Relaxed point defects in CsSmS2 (P63/mmc)

Each is one defect in a periodic cell, named by the atoms that it adds and removes. Nearby atoms may have rearranged, and its site needn't be the most stable one. Unless it was free, the lattice is the bulk crystal's, which may come from another functional.

S in place of one Sm atom (Cs14S29Sm13, charge +2, atomic moments summing to 0.6 μB), loosely relaxed in r2SCAN:
56
Lattice="8.3438 7.226 0 -2.086 10.839 0 0 0 16.153" pbc="T T T"
Sm -0.079 7.249 0.036
Sm 2.006 10.878 0.001
Sm 2.18 3.587 0.118
Sm 4.202 14.43 0.119
S 6.406 8.306 1.298
S -0.03 4.739 1.418
S 4.187 4.893 1.467
S 2.083 8.43 1.505
S 4.194 12.021 1.503
S 0.128 12.117 1.547
S 6.24 15.523 1.535
Cs 0.033 2.379 4.037
Cs -0.039 9.651 3.997
Cs 2.055 6.001 4.057
Cs 6.295 5.992 4.058
Cs 4.172 9.617 4.102
Cs 6.297 13.202 4.071
Cs 2.133 13.267 4.085
S 0.01 4.794 6.579
S 4.177 4.816 6.577
S 2.082 8.422 6.558
S 6.268 8.422 6.555
S 0.003 12.036 6.573
S 4.18 12.029 6.582
S 6.256 15.641 6.58
Sm 2.09 3.599 8.066
Sm 0 7.216 8.059
Sm 4.169 7.223 8.052
Sm -2.081 10.828 8.06
Sm 2.081 10.829 8.064
Sm 6.265 10.83 8.065
Sm 4.175 14.443 8.076
S 0.002 2.395 9.58
S 2.089 6.009 9.573
S 6.253 6.022 9.57
S -0.001 9.625 9.567
S 4.169 9.63 9.552
S 2.079 13.24 9.577
S 6.261 13.239 9.58
Cs -0.016 4.791 12.041
Cs 6.205 8.454 11.982
Cs 4.193 4.817 12.05
Cs 2.098 8.413 12.056
Cs 0.002 12.014 12.098
Cs 4.134 12.033 12.083
Cs 6.272 15.679 12.078
S 2.049 5.954 14.638
S 0.11 9.553 14.611
S 6.211 13.258 14.632
S 4.164 9.629 14.663
S 2.108 13.304 14.665
S -0.166 2.009 14.81
S 6.468 6.323 14.804
S 7.703 7.561 15.982
Sm 3.937 7.256 16.096
Sm 6.155 10.972 16.116

S in place of one Sm atom (Cs14S29Sm13, charge -2, atomic moments summing to 0.6 μB), loosely relaxed in r2SCAN:
56
Lattice="8.3438 7.226 0 -2.086 10.839 0 0 0 16.153" pbc="T T T"
Sm 2.034 10.85 0
Sm 4.236 7.247 0.083
Sm 4.197 14.474 0.091
S 0.053 4.819 1.518
S 4.157 4.843 1.535
S 2.097 8.427 1.535
S 4.204 12.065 1.478
S 0.24 12.146 1.608
S 6.042 8.672 1.711
S 6.323 15.374 1.679
Cs 0.07 2.365 3.916
Cs 6.319 6.081 3.932
Cs -0.025 9.681 3.934
Cs 2.096 6.034 3.998
Cs 6.29 13.092 4.04
Cs 2.211 13.328 4.016
Cs 4.038 9.744 4.056
S 0.031 4.817 6.596
S 4.216 4.857 6.583
S 2.09 8.447 6.582
S 6.293 8.457 6.576
S 0.038 12.046 6.583
S 4.191 12.065 6.63
S 6.265 15.669 6.571
Sm 2.121 3.617 8.056
Sm 0.013 7.257 8.064
Sm 4.198 7.26 8.064
Sm 2.105 10.841 8.096
Sm -2.055 10.854 8.078
Sm 6.282 10.855 8.089
Sm 4.191 14.475 8.091
S 2.101 6.035 9.524
S 0.039 2.44 9.572
S 6.266 6.048 9.59
S 0.027 9.645 9.59
S 4.213 9.655 9.579
S 2.096 13.24 9.576
S 6.275 13.282 9.572
Cs 4.002 4.707 12.054
Cs 0.017 5.009 12.156
Cs 2.276 8.371 12.16
Cs 6.36 8.509 12.171
Cs 4.193 12.051 12.188
Cs 6.347 15.726 12.178
Cs -0.039 11.995 12.26
S 5.944 5.861 14.296
S 0.015 2.696 14.512
S 0.261 9.501 14.523
S 2.116 13.232 14.636
S 6.225 13.342 14.648
S 2.148 6.03 14.696
S 4.267 9.624 14.658
S 7.054 6.446 15.934
Sm 0.045 7.28 16.115
Sm 6.327 10.837 16.135
Sm 2.057 3.546 16.15

Cs in place of one S atom (Cs15S27Sm14, charge +1), loosely relaxed in r2SCAN:
56
Lattice="8.3438 7.226 0 -2.086 10.839 0 0 0 16.153" pbc="T T T"
Sm 2.096 3.621 0.006
Sm 0.01 7.227 0.034
Sm 4.176 7.235 0.027
Sm 2.088 10.832 0.019
Sm 6.251 10.843 0.003
Sm 4.173 14.455 0.018
Sm 6.258 18.055 0
S 0.011 4.795 1.483
S 4.172 4.833 1.505
S 2.093 8.431 1.516
S 6.28 8.451 1.48
S -0.021 12.044 1.474
S 4.166 12.03 1.502
S 6.28 15.657 1.507
Cs 1.994 13.292 3.949
Cs -0.006 2.415 4.047
Cs 6.348 6.092 3.968
Cs 4.182 9.583 4.039
Cs 0.059 9.66 4.043
Cs 6.268 13.155 3.964
Cs 2.052 6.042 4.054
S 4.395 4.992 6.441
S 3.915 12.168 6.424
S 6.315 15.414 6.439
S 0.011 4.716 6.645
S 2.114 8.439 6.609
S 6.378 8.53 6.716
S -0.129 12.101 6.667
Sm 2.493 3.785 7.766
Sm 5.844 11.05 7.781
Sm 6.268 17.629 7.78
Sm 0.064 7.108 8.108
Sm 4.246 7.319 8.118
Sm 1.964 10.842 8.109
Sm 4.171 14.459 8.126
S 2.123 5.878 9.557
S 6.35 6.058 9.605
S -0.106 9.609 9.583
S 4.193 9.688 9.59
S 6.299 13.09 9.572
S 2.029 13.267 9.587
Cs -0.011 2.567 9.688
Cs 4.192 4.791 12.11
Cs 2.085 8.422 12.063
Cs 4.18 12.065 12.091
Cs 6.233 15.624 12.111
Cs 0.023 5.033 12.333
Cs 6.113 8.35 12.291
Cs 0.144 11.947 12.26
S 0.004 2.413 14.571
S 2.113 6.04 14.672
S 6.252 6.013 14.671
S 0.002 9.611 14.659
S 4.153 9.64 14.656
S 2.094 13.244 14.671
S 6.25 13.258 14.683

Cs in place of one S atom (Cs15S27Sm14, charge +3), relaxed in r2SCAN:
56
Lattice="8.3438 7.226 0 -2.086 10.839 0 0 0 16.153" pbc="T T T"
Sm 2.095 3.617 0.011
Sm 0.009 7.226 0.041
Sm 4.169 7.231 0.041
Sm -2.081 10.83 0.009
Sm 2.085 10.832 0.041
Sm 6.252 10.84 0.01
Sm 4.173 14.452 0.041
S 0.012 4.794 1.486
S 4.165 4.829 1.515
S 2.09 8.429 1.531
S 6.276 8.447 1.486
S -0.02 12.045 1.488
S 4.169 12.025 1.514
S 6.278 15.656 1.514
Cs 6.327 6.065 3.901
Cs 6.265 13.169 3.905
Cs 2.019 13.281 3.902
Cs 0 2.409 3.966
Cs 2.053 6.046 3.97
Cs 4.171 9.591 3.974
Cs 0.042 9.651 3.97
S 4.431 4.989 6.495
S 3.902 12.175 6.491
S 6.286 15.355 6.498
S 0.017 4.669 6.726
S 2.089 8.429 6.686
S 6.381 8.516 6.732
S -0.128 12.102 6.718
Sm 2.47 3.835 7.733
Sm 5.875 11.059 7.742
Sm 6.263 17.627 7.739
Sm 0.077 7.097 8.128
Sm 4.248 7.349 8.133
Sm 1.944 10.843 8.131
Sm 4.174 14.447 8.192
S 2.148 5.9 9.557
S 6.38 6.09 9.561
S -0.132 9.642 9.554
S 4.24 9.746 9.554
S 6.262 13.105 9.561
S 1.958 13.319 9.562
Cs 0.01 2.412 9.733
Cs 4.195 4.8 12.211
Cs 2.087 8.427 12.181
Cs 4.175 12.07 12.21
Cs 6.235 15.643 12.212
Cs 0.007 5.023 12.404
Cs 6.079 8.336 12.402
Cs 0.178 11.933 12.405
S 0 2.408 14.582
S 2.108 6.04 14.683
S 6.249 6.006 14.7
S 0.007 9.604 14.682
S 4.143 9.644 14.682
S 2.106 13.248 14.7
S 6.247 13.262 14.7

Cs in place of one S atom (Cs15S27Sm14, charge +2, atomic moments summing to 0.4 μB), relaxed in r2SCAN:
56
Lattice="8.3438 7.226 0 -2.086 10.839 0 0 0 16.153" pbc="T T T"
Sm 0.01 7.23 0.03
Sm 4.174 7.234 0.024
Sm 2.087 10.835 0.018
Sm 4.173 14.453 0.024
S 0.013 4.797 1.475
S 4.17 4.833 1.501
S 2.093 8.432 1.513
S 6.28 8.448 1.471
S -0.018 12.044 1.472
S 4.168 12.027 1.499
S 6.278 15.661 1.5
Cs 6.34 6.073 3.929
Cs 6.262 13.171 3.923
Cs 2.011 13.29 3.915
Cs -0.001 2.409 3.999
Cs 2.056 6.05 4.006
Cs 4.172 9.585 3.997
Cs 0.055 9.651 4.002
S 3.905 12.17 6.441
S 4.415 4.992 6.455
S 6.308 15.387 6.458
S 2.106 8.43 6.635
S 0.009 4.683 6.691
S 6.386 8.521 6.724
S -0.134 12.097 6.692
Sm 2.49 3.806 7.738
Sm 5.848 11.052 7.75
Sm 6.265 17.62 7.763
Sm 0.068 7.106 8.109
Sm 4.247 7.331 8.117
Sm 1.955 10.837 8.112
Sm 4.172 14.456 8.145
S 2.134 5.886 9.545
S 6.361 6.075 9.586
S -0.115 9.623 9.568
S 4.215 9.715 9.566
S 6.291 13.089 9.555
S 2.003 13.284 9.564
Cs -0.006 2.523 9.667
Cs 2.093 8.428 12.113
Cs 4.175 12.068 12.138
Cs 4.193 4.796 12.15
Cs 6.234 15.632 12.153
Cs 0.162 11.934 12.341
Cs 0.014 5.048 12.381
Cs 6.095 8.339 12.35
S 0.003 2.415 14.57
S 2.112 6.045 14.672
S 6.252 6.007 14.679
S 0.008 9.605 14.66
S 4.148 9.644 14.661
S 2.103 13.249 14.677
S 6.246 13.266 14.686
Sm 2.097 3.621 16.15
Sm -2.079 10.831 16.144
Sm 6.252 10.844 16.148

Cs in place of one Sm atom (Cs15S28Sm13, charge -2), relaxed in r2SCAN:
56
Lattice="8.3438 7.226 0 -2.086 10.839 0 0 0 16.153" pbc="T T T"
Sm 2.083 10.829 0
Sm 6.269 10.845 0
Sm 4.162 14.46 0.002
S 0.047 4.772 1.525
S 4.191 4.879 1.525
S 2.022 8.411 1.521
S 4.174 12.043 1.46
S 5.94 8.638 1.675
S 0.339 12.218 1.674
S 6.234 15.279 1.676
Cs 0.023 2.356 3.945
Cs 6.291 6.07 3.947
Cs -0.056 9.641 3.947
Cs 2.088 6.02 3.992
Cs 3.989 9.734 4.039
Cs 6.263 13.046 4.041
Cs 2.262 13.356 4.039
S 0.014 4.803 6.587
S 4.181 4.839 6.589
S 2.066 8.425 6.584
S 6.263 8.444 6.569
S 0.014 12.033 6.571
S 4.174 12.044 6.643
S 6.245 15.651 6.571
Sm 0 0.002 8.074
Sm 2.088 3.6 8.06
Sm -0.013 7.232 8.062
Sm 4.181 7.241 8.062
Sm 2.076 10.826 8.088
Sm 6.272 10.834 8.087
Sm 4.168 14.467 8.089
S 2.085 6.023 9.507
S 0.012 2.415 9.58
S 6.244 6.034 9.578
S -0.006 9.622 9.58
S 4.192 9.642 9.566
S 2.076 13.228 9.561
S 6.242 13.264 9.561
Cs 3.996 4.711 12.111
Cs -0.007 5.021 12.108
Cs 2.267 8.332 12.11
Cs 6.312 8.426 12.203
Cs -0.035 11.997 12.202
Cs 4.169 12.047 12.158
Cs 6.234 15.711 12.205
S 0.022 2.787 14.476
S 5.917 5.849 14.473
S 0.319 9.429 14.474
S 4.234 9.654 14.627
S 2.066 13.186 14.625
S 6.209 13.294 14.624
S 2.082 6.026 14.689
Sm 2.096 3.609 16.147
Sm -0.014 7.221 16.149
Sm 4.175 7.236 16.151
Cs 8.343 7.226 16.151

Cs in place of one Sm atom (Cs15S28Sm13, charge -1, atomic moments summing to 0.6 μB), relaxed in r2SCAN:
56
Lattice="8.3438 7.226 0 -2.086 10.839 0 0 0 16.153" pbc="T T T"
Cs -0.001 0.001 -0.002
Sm 2.115 3.635 0.01
Sm 4.153 7.246 0.009
Sm 6.248 10.867 0.012
S 0.034 4.777 1.521
S 4.2 4.873 1.516
S 2.025 8.418 1.515
S 4.162 12.046 1.48
S 0.325 12.21 1.649
S 6.24 15.297 1.639
S 5.953 8.63 1.654
Cs 0.016 2.37 3.983
Cs 2.088 6.021 4.012
Cs 6.28 6.062 3.985
Cs -0.041 9.635 3.986
Cs 4.016 9.717 4.064
Cs 6.262 13.083 4.07
Cs 2.23 13.342 4.069
S 0.01 4.801 6.581
S 4.184 4.837 6.585
S 2.066 8.43 6.579
S 6.262 8.443 6.572
S 0.012 12.032 6.572
S 4.174 12.045 6.63
S 6.246 15.653 6.572
Sm -0.001 0.002 8.075
Sm 2.089 3.604 8.059
Sm -0.009 7.229 8.061
Sm 4.175 7.239 8.061
Sm 2.081 10.828 8.088
Sm 6.267 10.837 8.088
Sm 4.168 14.462 8.09
S 2.084 6.021 9.52
S 0.012 2.414 9.578
S 6.245 6.035 9.577
S -0.006 9.623 9.577
S 4.191 9.638 9.571
S 2.072 13.229 9.565
S 6.247 13.266 9.568
Cs 4.027 4.725 12.08
Cs -0.005 4.984 12.08
Cs 2.241 8.35 12.085
Cs 4.168 12.045 12.137
Cs 6.298 8.432 12.164
Cs -0.024 12.004 12.165
Cs 6.241 15.697 12.167
S 0.016 2.77 14.511
S 5.932 5.856 14.5
S 0.303 9.437 14.495
S 4.232 9.648 14.635
S 2.056 13.194 14.633
S 6.223 13.29 14.628
S 2.095 6.021 14.669
Sm 0.008 7.2 16.138
Sm 2.104 10.821 16.141
Sm 4.141 14.432 16.14

Sm in place of one S atom (Cs14S27Sm15, charge +1, atomic moments summing to 1.2 μB), loosely relaxed in r2SCAN:
56
Lattice="8.3438 7.226 0 -2.086 10.839 0 0 0 16.153" pbc="T T T"
Sm 2.094 3.6 0.034
Sm 4.198 7.233 0.02
Sm 6.247 10.83 0.036
Sm 4.149 14.457 0.028
Sm 0.004 7.244 0.064
S 0.002 4.808 1.522
S 4.168 4.83 1.522
S 2.096 8.429 1.507
S 6.282 8.429 1.498
S -0.002 12.018 1.478
S 4.163 12.031 1.515
S 6.267 15.655 1.505
Cs 2.047 13.24 3.919
Cs -0.003 2.375 4.012
Cs 2.064 5.997 4.023
Cs 6.342 6.019 3.955
Cs 0.022 9.604 3.996
Cs 4.136 9.583 3.975
Cs 6.271 13.225 4.016
S 4.385 4.875 6.418
S 3.973 12.109 6.427
S 6.223 8.311 6.519
S -0.003 11.92 6.511
S 2.089 8.366 6.553
S 6.299 15.636 6.56
S 0.004 4.612 6.821
Sm 2.48 3.523 7.709
Sm 5.878 10.741 7.73
Sm 6.235 18.011 8.031
Sm 4.154 7.136 8.057
Sm 0.021 7.262 8.052
Sm 2.02 10.761 8.066
Sm 4.258 14.417 8.059
S 2.069 5.864 9.516
S 4.143 9.571 9.523
S 6.292 13.103 9.502
S 2.12 13.197 9.522
S 6.266 5.987 9.557
S -0.029 9.596 9.584
Sm 0.008 3.935 9.679
Cs 4.159 4.763 12.11
Cs 2.111 8.394 12.12
Cs 4.195 11.999 12.111
Cs 6.219 15.632 12.12
Cs 6.208 8.368 12.151
Cs 0.054 11.988 12.162
Cs -0.001 5.054 12.636
S 0.001 9.599 14.648
S 0 2.421 14.662
S 2.13 6.042 14.728
S 6.253 6.006 14.664
S 4.177 9.633 14.66
S 2.086 13.248 14.669
S 6.214 13.269 14.734
Sm -2.081 10.83 16.134
Sm 2.094 10.83 16.138

Sm in place of one S atom (Cs14S27Sm15, charge +3, atomic moments summing to 1 μB), loosely relaxed in r2SCAN:
56
Lattice="8.3438 7.226 0 -2.086 10.839 0 0 0 16.153" pbc="T T T"
Sm 2.105 3.612 0.007
Sm 6.282 10.844 0.023
Sm 4.202 14.461 0.005
Sm 0.031 7.231 0.063
S 4.232 4.857 1.449
S 0.049 4.812 1.534
S 6.265 8.444 1.487
S 2.13 8.477 1.484
S -0.003 12.033 1.483
S 4.175 12.059 1.502
S 6.298 15.654 1.519
Cs 1.943 13.409 3.794
Cs 0.001 2.381 3.914
Cs 6.428 6.1 3.87
Cs 2.33 6.189 3.864
Cs 4.203 9.678 3.926
Cs 0.101 9.691 3.968
Cs 6.283 13.178 3.958
S 0.566 4.84 6.311
S 3.553 12.27 6.402
S 4.659 5.101 6.497
S 6.401 15.524 6.544
S 2.259 8.543 6.723
S -0.392 12.187 6.932
S 6.357 8.669 7.047
Sm 2.829 3.708 7.749
Sm 0.188 7.108 7.931
Sm 5.003 10.798 8.002
Sm 4.34 14.402 8.063
Sm 6.167 17.677 8.136
Sm -0.252 3.334 8.306
Sm 4.178 7.169 8.3
Sm 1.666 10.814 8.259
S 6.455 12.739 9.244
S 2.041 5.673 9.491
S -0.158 9.37 9.632
S 2.321 13.186 9.599
S 6.243 5.87 9.693
S 3.752 9.482 9.872
Cs 4.14 4.764 12.243
Cs 0.034 12.009 12.219
Cs 0.022 4.803 12.311
Cs 1.921 8.288 12.333
Cs 6.257 8.418 12.252
Cs 4.237 12.046 12.272
Cs 6.219 15.565 12.281
S 4.185 9.649 14.65
S 0.018 2.411 14.657
S 2.088 6.002 14.706
S 6.276 6.027 14.652
S -0.013 9.631 14.682
S 2.109 13.249 14.666
S 6.308 13.245 14.704
Sm 4.196 7.247 16.124
Sm -2.072 10.838 16.147
Sm 2.099 10.849 16.14

Sm in place of one S atom (Cs14S27Sm15, charge +5), relaxed in r2SCAN:
56
Lattice="8.3438 7.226 0 -2.086 10.839 0 0 0 16.153" pbc="T T T"
Sm 4.155 7.232 0.024
Sm 8.331 7.228 0.011
Sm 2.056 10.827 0.009
S 0.008 4.808 1.471
S 4.158 4.827 1.5
S 2.071 8.419 1.518
S 6.254 8.459 1.509
S -0.027 12.039 1.498
S 4.124 12.024 1.461
S 6.261 15.632 1.486
Cs 6.187 13.08 3.712
Cs 0.024 2.468 3.849
Cs 6.298 6.025 3.761
Cs 0.039 9.593 3.82
Cs 2.013 13.296 3.842
Cs 2.052 6.043 3.909
Cs 4.129 9.635 3.91
S 4.536 5.088 6.533
S 6.464 14.772 6.489
S 3.74 12.28 6.591
S 6.518 8.673 6.708
S 1.99 8.428 6.757
S -0.236 12.169 6.842
Sm 6.375 17.18 7.212
S 0.055 4.228 7.89
Sm 5.699 11.222 7.923
Sm 2.706 3.893 7.981
Sm 4.271 7.439 8.05
Sm 1.923 10.829 8.179
Sm 4.191 14.509 8.294
Sm 0.149 7.066 8.425
Sm -0.111 1.676 8.71
S 6.682 6.401 9.311
S -0.328 9.714 9.389
S 2.456 6.096 9.623
S 4.196 9.781 9.564
S 2.051 13.292 9.677
S 6.133 13.281 9.717
Cs 0.027 4.84 12.3
Cs 4.244 4.833 12.319
Cs 2.066 8.468 12.285
Cs 4.148 12.048 12.315
Cs 6.216 15.706 12.284
Cs 6.17 8.42 12.378
Cs 0.02 12.015 12.378
S -0.018 2.406 14.631
S 2.088 6.028 14.653
S 6.243 6.038 14.696
S -0.023 9.633 14.667
S 4.144 9.623 14.676
S 2.061 13.241 14.677
S 6.255 13.252 14.657
Sm 2.076 3.617 16.147
Sm -0.004 7.218 16.138
Sm 6.241 10.837 16.136
Sm 4.159 14.445 16.143

Sm in place of one S atom (Cs14S27Sm15, charge -1, atomic moments summing to 1.1 μB), relaxed in r2SCAN:
56
Lattice="8.3438 7.226 0 -2.086 10.839 0 0 0 16.153" pbc="T T T"
Sm 2.084 3.605 0.034
Sm 4.188 7.235 0.026
Sm 6.242 10.839 0.036
Sm 4.139 14.463 0.036
Sm -0.003 7.255 0.063
S -0.004 4.82 1.521
S 4.16 4.832 1.532
S 2.091 8.438 1.506
S 6.276 8.433 1.501
S -0.001 12.025 1.485
S 4.156 12.033 1.518
S 6.259 15.662 1.509
Cs 6.339 6.008 3.998
Cs 0.018 9.58 4.033
Cs 4.129 9.584 4.016
Cs 2.065 13.228 3.965
Cs -0.003 2.384 4.063
Cs 2.056 5.985 4.073
Cs 6.286 13.21 4.068
S 4.345 4.823 6.395
S 4.036 12.065 6.407
S 6.201 8.317 6.482
S 2.092 8.367 6.519
S 0.041 11.915 6.466
S 6.305 15.64 6.535
S 0.009 4.64 6.776
Sm 2.427 3.511 7.781
Sm 5.945 10.728 7.805
Sm 4.144 7.109 8.032
Sm 8.325 7.225 8.007
Sm 2.045 10.754 8.045
Sm 4.271 14.405 8.033
Sm 0.012 7.225 8.062
S 2.094 5.878 9.517
S 4.137 9.53 9.544
S 6.277 13.118 9.513
S 2.148 13.17 9.538
S 6.268 5.973 9.555
S -0.016 9.59 9.583
Sm 0.018 3.959 9.757
Cs 4.148 4.754 12.056
Cs 2.101 8.384 12.071
Cs 6.224 8.387 12.088
Cs 0.035 12.016 12.093
Cs 4.213 11.981 12.06
Cs 6.212 15.642 12.065
Cs -0.019 5.12 12.621
S -0.007 9.604 14.643
S -0.008 2.426 14.681
S 2.133 6.046 14.737
S 6.253 6.013 14.671
S 4.174 9.633 14.663
S 2.079 13.251 14.67
S 6.193 13.282 14.748
Sm 0.006 0.005 16.137
Sm 2.087 10.835 16.133

Sm in place of one S atom (Cs14S27Sm15, charge -3), relaxed in r2SCAN:
56
Lattice="8.3438 7.226 0 -2.086 10.839 0 0 0 16.153" pbc="T T T"
Sm -0.004 7.21 0.032
Sm 4.176 7.206 0.03
Sm 2.093 10.821 0.022
Sm 4.171 14.437 0.03
S 0.004 4.796 1.505
S 4.165 4.804 1.516
S 2.09 8.415 1.523
S 6.27 8.427 1.501
S -0.004 12.032 1.506
S 4.182 12.024 1.514
S 6.263 15.654 1.513
Cs 0.002 2.396 4.12
Cs 2.105 6.011 4.094
Cs 6.282 6.002 4.102
Cs -0.004 9.607 4.099
Cs 4.178 9.639 4.092
Cs 2.102 13.242 4.089
Cs 6.259 13.24 4.104
S 4.16 4.799 6.531
S 0.016 4.859 6.474
S 2.101 8.42 6.514
S 6.203 8.395 6.472
S 0.056 11.999 6.469
S 4.204 12.019 6.526
S 6.272 15.702 6.556
Sm 2.056 3.546 8.038
Sm -0.008 7.215 8.042
Sm 2.087 10.825 8.042
Sm 4.19 14.439 8.037
Sm -0.004 0.131 8.129
Sm 4.19 7.214 8.05
Sm 6.324 10.779 8.092
S 2.083 6.018 9.537
S 2.175 13.195 9.55
S 6.189 5.96 9.56
S 0.036 9.58 9.555
S 4.115 9.594 9.564
S 6.26 13.307 9.552
Sm -0.024 2.454 10.149
Cs 4.077 4.698 12.004
Cs 2.082 8.415 12.028
Cs 4.287 11.996 12.004
Cs 6.224 15.768 12.006
Cs 5.983 8.228 12.139
Cs 0.276 11.865 12.14
Cs -0.024 5.157 12.177
S 0.002 2.389 14.623
S 2.104 6.02 14.688
S 6.239 5.98 14.685
S 0.001 9.592 14.687
S 4.154 9.621 14.683
S 2.108 13.226 14.69
S 6.237 13.26 14.689
Sm 2.076 3.583 16.141
Sm 8.34 7.225 16.136
Sm 6.269 10.822 16.135

Sm in place of one S atom (Cs14S27Sm15, charge +2, atomic moments summing to 0.8 μB), loosely relaxed in r2SCAN:
56
Lattice="8.3438 7.226 0 -2.086 10.839 0 0 0 16.153" pbc="T T T"
Sm 2.1 3.598 0.033
Sm 4.196 7.236 0.018
Sm 6.241 10.83 0.034
Sm 4.145 14.459 0.023
Sm 0.007 7.248 0.068
S 0.003 4.803 1.512
S 4.168 4.831 1.513
S 2.099 8.432 1.505
S 6.285 8.431 1.486
S -0.008 12.021 1.474
S 4.164 12.032 1.505
S 6.263 15.655 1.499
Cs 6.343 6.034 3.934
Cs 4.138 9.588 3.947
Cs 2.045 13.248 3.886
Cs -0.005 2.376 3.984
Cs 2.071 6.005 3.99
Cs 0.024 9.618 3.976
Cs 6.262 13.226 3.981
S 4.423 4.91 6.439
S 3.927 12.14 6.441
S -0.042 11.928 6.542
S 6.259 8.325 6.563
S 2.101 8.372 6.571
S 6.297 15.607 6.559
S 0.005 4.565 6.862
Sm 2.516 3.526 7.652
Sm 5.831 10.761 7.685
Sm 0.031 7.258 8.017
Sm 6.241 17.931 8.027
Sm 4.178 7.169 8.074
Sm 2.003 10.771 8.084
Sm 4.251 14.421 8.079
S 2.041 5.84 9.517
S 4.15 9.594 9.525
S 6.332 13.07 9.512
S 2.102 13.221 9.523
S 6.264 5.982 9.572
S -0.034 9.571 9.581
Sm 0.019 3.932 9.681
Cs 4.163 4.767 12.146
Cs 2.109 8.392 12.139
Cs 4.185 12.017 12.138
Cs 6.225 15.618 12.149
Cs 6.214 8.376 12.18
Cs 0.049 11.977 12.184
Cs -0.004 5.033 12.687
S 0 2.416 14.639
S 0.005 9.6 14.641
S 2.124 6.043 14.724
S 6.252 6.011 14.657
S 4.176 9.633 14.653
S 2.082 13.244 14.66
S 6.22 13.272 14.733
Sm -2.077 10.823 16.131
Sm 2.091 10.831 16.137

Sm in place of one S atom (Cs14S27Sm15, charge +4, atomic moments summing to 0.6 μB), loosely relaxed in r2SCAN:
56
Lattice="8.3438 7.226 0 -2.086 10.839 0 0 0 16.153" pbc="T T T"
Sm 2.105 3.611 0.002
Sm 6.28 10.844 0.016
Sm 0.031 7.222 0.061
S 4.234 4.853 1.431
S 0.052 4.8 1.534
S 6.263 8.449 1.479
S 2.132 8.477 1.484
S -0.003 12.026 1.476
S 4.173 12.052 1.487
S 6.299 15.649 1.502
Cs 1.987 13.391 3.725
Cs 6.432 6.09 3.809
Cs 2.346 6.188 3.838
Cs 0.006 2.339 3.888
Cs 0.103 9.669 3.941
Cs 4.203 9.688 3.91
Cs 6.251 13.172 3.899
S 0.48 4.841 6.237
S 4.795 5.208 6.537
S 3.394 12.36 6.511
S 6.392 15.421 6.507
S 2.275 8.571 6.784
S 6.412 8.7 7.126
S -0.461 12.193 7.123
Sm 2.991 3.653 7.592
Sm 0.197 7.121 7.916
Sm 4.992 10.798 7.941
Sm 6.1 17.566 8.016
Sm 4.374 14.384 8.176
Sm -0.129 3.43 8.267
Sm 4.193 7.195 8.353
Sm 1.651 10.811 8.368
S 6.462 12.708 9.226
S 2.015 5.517 9.377
S -0.245 9.356 9.612
S 6.267 5.906 9.744
S 2.237 13.252 9.655
S 3.783 9.544 9.886
Cs 4.125 4.786 12.265
Cs 1.933 8.296 12.345
Cs 6.244 8.433 12.296
Cs 0.035 12 12.293
Cs 4.235 12.066 12.288
Cs 6.222 15.564 12.316
Cs 0.011 4.828 12.353
S 0.017 2.409 14.641
S 6.271 6.03 14.645
S 4.182 9.647 14.637
S 2.083 6.004 14.7
S -0.009 9.628 14.678
S 2.103 13.247 14.654
S 6.312 13.24 14.698
Sm 4.194 7.25 16.118
Sm -2.075 10.831 16.141
Sm 2.102 10.847 16.131
Sm 4.203 14.456 16.138

Sm in place of one Cs atom (Cs13S28Sm15, charge +2), loosely relaxed in r2SCAN:
56
Lattice="8.3438 7.226 0 -2.086 10.839 0 0 0 16.153" pbc="T T T"
Sm 4.15 7.19 0.045
Sm -0.013 7.273 0.038
Sm 2.135 10.824 0.036
Sm 6.303 10.829 0.149
Sm 2.056 3.582 0.157
Sm 8.325 7.263 0.151
S 4.201 4.816 1.497
S 2.089 8.429 1.499
S 4.16 12.06 1.493
S 6.25 15.631 1.497
S 6.406 8.523 1.847
S 0.003 4.611 1.874
S -0.196 12.143 1.889
Cs 6.248 5.891 4.003
Cs 2.219 6.1 4.004
Cs 0.007 9.477 4.004
Cs 4.041 9.705 4.004
Cs 2.21 13.303 4.004
Cs 6.155 13.325 4.005
Sm 0.013 2.415 4.235
S 0.014 4.548 6.138
S 6.492 8.568 6.138
S -0.22 12.162 6.148
S 4.197 4.821 6.561
S 2.088 8.431 6.561
S 4.17 12.06 6.55
S 6.254 15.645 6.558
Sm 2.081 3.581 7.936
Sm 8.321 7.252 7.942
Sm 6.29 10.849 7.935
Sm 4.103 7.164 8.039
Sm -0.02 7.331 8.043
Sm 2.186 10.817 8.033
Sm 4.178 14.45 8.061
S 0.001 2.415 9.437
S 2.053 5.993 9.446
S -0.006 9.684 9.447
S 6.258 6.089 9.479
S 4.218 9.626 9.45
S 2.028 13.221 9.478
S 6.32 13.213 9.483
Cs 0.02 4.781 12.133
Cs 4.155 4.813 12.128
Cs 2.089 8.431 12.137
Cs 6.283 8.467 12.127
Cs -0.038 12.046 12.132
Cs 4.187 12.034 12.119
Cs 6.264 15.676 12.126
S 6.266 6.086 14.713
S 2.022 13.222 14.726
S 6.308 13.208 14.715
S 0.003 2.406 14.763
S 2.074 5.998 14.764
S 4.195 9.64 14.757
S -0.018 9.655 14.761
Sm 4.175 14.453 16.137
